Relaxed structures: P6/mmm TaB2(10-11) on Fm-3m Cu(110)

4 cells of TaB2(10-11) on 6 of Cu(110), with [1-210] along [1-1-1]; the film is strained by +2.8% and +0.3% in the plane and −0.2% along its normal. The learned potential PET-MAD placed the film on the substrate, for up to three pairs of terminations. DFT then relaxed up to 6 Å on each side of the interface, with the rest of the substrate held and the rest of the film rigid, and the same atoms of each slab alone.

The interface (48 B, 60 Cu and 24 Ta atoms), relaxed in r2SCAN+rVV10:
132
Lattice="5.0479 3.5694 0 -5.0479 7.1388 0 0 0 38.4" pbc="T T F"
Cu -1.258 1.783 7.34
Cu 1.266 1.783 7.34
Cu -3.782 5.352 7.34
Cu -1.258 5.352 7.34
Cu 1.266 5.352 7.34
Cu -1.258 8.921 7.34
Cu -2.52 3.568 8.476
Cu 0.004 3.568 8.476
Cu 2.528 3.568 8.476
Cu -5.044 7.137 8.476
Cu -2.52 7.137 8.476
Cu 0.004 7.137 8.476
Cu -1.257 1.785 9.773
Cu 1.267 1.785 9.773
Cu -3.781 5.354 9.773
Cu -1.257 5.354 9.773
Cu 1.267 5.354 9.773
Cu -1.257 8.924 9.773
Cu 0.001 0 11.008
Cu -2.523 3.569 11.008
Cu 0.001 3.569 11.008
Cu 2.525 3.569 11.008
Cu -2.523 7.139 11.008
Cu 0.001 7.139 11.008
Cu -1.262 1.785 12.246
Cu 1.262 1.785 12.246
Cu -3.786 5.354 12.246
Cu -1.262 5.354 12.246
Cu 1.262 5.354 12.246
Cu -1.262 8.924 12.246
Cu -2.513 3.584 13.542
Cu -0.007 3.587 13.477
Cu 2.523 3.572 13.507
Cu 5.029 3.556 13.492
Cu -2.542 7.114 13.494
Cu 0.004 7.132 13.497
Cu 1.234 1.762 14.686
Cu 1.285 5.378 14.743
Cu -1.279 8.871 14.731
Cu -1.275 1.806 14.788
Cu -1.276 5.395 14.787
Cu 1.246 8.898 14.773
Cu -0.024 3.632 15.912
Cu 2.501 3.498 15.993
Cu -2.553 7.143 15.993
Cu 0.016 7.098 16.023
Cu -0.091 10.63 15.959
Cu -2.49 3.704 16.165
Cu 1.046 1.749 17.078
Cu 1.34 5.38 17.21
Cu 3.707 5.289 17.306
Cu -3.731 5.568 17.319
Cu -1.294 8.71 17.282
Cu -1.397 5.8 17.988
Cu -0.024 3.773 18.239
Cu 2.299 3.241 18.415
Cu 4.754 3.456 18.422
Cu 0.452 7.308 18.415
Cu -2.264 3.477 18.673
Cu -2.935 7.592 18.766
B -1.026 4.757 20.026
B 2.772 2.101 20.107
B 1.439 6.552 20.16
B 0.244 0.348 20.254
Ta -3.409 5.435 20.501
Ta 0.404 2.733 20.554
Ta 2.919 4.584 20.55
Ta -0.89 7.216 20.581
B 0.555 5.174 20.704
B -0.688 9.649 20.716
B -1.974 3.412 20.771
B -3.213 7.885 20.818
B -1.297 2.473 22.206
B 1.225 4.249 22.177
B -2.558 6.919 22.209
B -0.035 8.709 22.199
Ta -1.125 4.891 22.52
Ta 1.408 6.677 22.549
Ta 0.133 0.438 22.583
Ta 2.67 2.214 22.553
B 0.303 2.887 22.878
B 2.826 4.663 22.873
B -3.487 5.55 22.863
B -0.955 7.34 22.893
B 0.985 1.925 24.265
B 3.498 3.708 24.271
B -2.802 4.595 24.255
B -0.282 6.38 24.264
Ta -1.379 2.578 24.62
Ta 1.137 4.375 24.613
Ta -2.638 7.037 24.622
Ta -0.124 8.839 24.625
B 0.051 0.558 24.951
B 2.575 2.342 24.951
B -1.211 5.019 24.951
B 1.313 6.804 24.951
B -0.548 4.082 26.333
B 1.976 5.867 26.333
B -4.334 6.76 26.333
B -1.81 8.544 26.333
Ta 0.874 2.07 26.678
Ta 3.398 3.854 26.678
Ta -2.912 4.747 26.678
Ta -0.388 6.531 26.678
B -1.482 2.726 27.021
B 1.042 4.511 27.021
B -2.744 7.188 27.021
B -0.22 8.973 27.021
B -0.806 1.769 28.404
B 1.718 3.554 28.404
B -2.068 6.231 28.404
B 0.456 8.015 28.404
Ta -0.642 4.214 28.728
Ta 1.882 5.999 28.728
Ta -4.428 6.891 28.728
Ta -1.904 8.676 28.728
B 0.804 2.17 29.086
B 3.328 3.954 29.086
B -2.982 4.847 29.086
B -0.458 6.631 29.086
Ta -0.895 1.896 30.715
Ta 1.629 3.68 30.715
Ta -2.156 6.357 30.715
Ta 0.367 8.142 30.715
B 1.46 1.242 30.761
B 3.984 3.027 30.761
B -2.326 3.919 30.761
B 0.198 5.704 30.761
B -0.683 4.273 31.108
B 1.841 6.058 31.108
B -4.469 6.95 31.108
B -1.945 8.735 31.108

The strained slab of P6/mmm TaB2(10-11) alone (48 B and 24 Ta atoms), relaxed in r2SCAN+rVV10:
72
Lattice="5.0479 3.5694 0 -5.0479 7.1388 0 0 0 24" pbc="T T F"
B 0.165 0.387 6.527
B 2.689 2.171 6.527
B -1.097 4.848 6.527
B 1.427 6.633 6.527
Ta 0.359 2.789 6.938
B -1.986 3.428 6.855
Ta 2.883 4.574 6.938
B 0.538 5.213 6.855
Ta -3.427 5.466 6.938
Ta -0.903 7.251 6.938
B -3.248 7.89 6.855
B -0.724 9.675 6.855
B -1.334 2.506 8.559
B 1.19 4.291 8.559
B -2.596 6.968 8.559
B -0.072 8.752 8.559
Ta 0.112 0.461 8.925
Ta 2.636 2.246 8.925
Ta -1.15 4.923 8.925
Ta 1.374 6.707 8.925
B 0.281 2.899 9.232
B 2.805 4.683 9.232
B -3.505 5.576 9.232
B -0.981 7.36 9.232
B 0.965 1.932 10.617
B 3.489 3.717 10.617
B -2.821 4.609 10.617
B -0.297 6.394 10.617
Ta -1.387 2.581 10.974
Ta 1.137 4.366 10.974
Ta -2.649 7.043 10.974
Ta -0.125 8.828 10.974
B 0.037 0.567 11.31
B 2.561 2.352 11.31
B -1.225 5.029 11.31
B 1.299 6.813 11.31
B -0.562 4.091 12.692
B 1.962 5.876 12.692
B -4.348 6.769 12.692
B -1.824 8.553 12.692
Ta 0.86 2.079 13.037
Ta 3.384 3.864 13.037
Ta -2.926 4.756 13.037
Ta -0.402 6.54 13.037
B -1.496 2.735 13.38
B 1.028 4.52 13.38
B -2.758 7.197 13.38
B -0.234 8.982 13.38
B -0.82 1.778 14.763
B 1.704 3.563 14.763
B -2.082 6.24 14.763
B 0.442 8.024 14.763
Ta -0.656 4.223 15.086
Ta 1.868 6.008 15.086
Ta -4.442 6.901 15.086
Ta -1.918 8.685 15.086
B 0.79 2.179 15.445
B 3.314 3.963 15.445
B -2.996 4.856 15.445
B -0.472 6.641 15.445
B 1.446 1.252 17.119
Ta -0.909 1.905 17.074
B 3.97 3.036 17.119
Ta 1.615 3.689 17.074
B -2.34 3.929 17.119
B 0.184 5.713 17.119
Ta -2.171 6.366 17.074
Ta 0.353 8.151 17.074
B -0.697 4.282 17.467
B 1.827 6.067 17.467
B -4.483 6.959 17.467
B -1.959 8.744 17.467
